Relaxed structures: I4/mcm W5Si3(100) on Pmc21 AlGaN2(010) [wurtzite (10-10)]

1 cell of W5Si3(100) on 3 of AlGaN2(010), with [001] along [001]; the film is strained by +3.3% and −1.8% in the plane and −0.4% along its normal. The learned potential PET-MAD placed the film on the substrate, for up to three pairs of terminations. DFT then relaxed up to 6 Å on each side of the interface, with the rest of the substrate held and the rest of the film rigid, and the same atoms of each slab alone.

The strained slab of I4/mcm W5Si3(100) alone (18 Si and 30 W atoms), relaxed in r2SCAN+rVV10:
48
Lattice="0 5.0877 0 -9.4244 0 0 0 0 28" pbc="T T F"
W -4.743 1.943 6.945
W -6.148 4.485 6.942
Si -7.18 1.937 7.461
Si -3.712 4.485 7.46
W -2.876 1.94 8.601
W -8.011 4.485 8.6
Si -0.732 0.668 8.94
Si -0.732 3.212 8.939
W -5.443 0.667 9.236
W -5.444 3.211 9.235
W -8.047 1.94 9.927
W -2.842 4.484 9.927
Si -3.852 1.941 10.858
Si -7.037 4.483 10.857
W -1.363 1.941 11.303
W -0.101 4.484 11.302
W -6.163 1.939 11.866
W -4.726 4.483 11.867
Si -8.578 1.934 12.401
Si -2.311 4.483 12.4
W -3.341 1.945 13.273
W -7.55 4.479 13.271
Si -5.446 0.666 13.997
W -0.735 0.667 14.001
Si -5.447 3.21 14
W -0.729 3.212 13.997
W -7.55 1.935 14.727
W -3.343 4.486 14.723
Si -2.311 1.946 15.592
Si -8.578 4.477 15.593
W -4.728 1.939 16.112
W -6.163 4.483 16.114
W -0.095 1.94 16.723
W -1.372 4.482 16.72
Si -7.048 1.933 17.127
Si -3.84 4.482 17.122
W -2.813 1.94 18.046
W -8.076 4.481 18.044
W -5.44 0.667 18.713
W -5.443 3.209 18.712
Si -0.732 0.663 19.07
Si -0.729 3.208 19.076
W -7.979 1.933 19.417
W -2.905 4.478 19.41
Si -3.654 1.932 20.427
Si -7.234 4.474 20.429
W -6.049 1.945 21.083
W -4.834 4.492 21.081
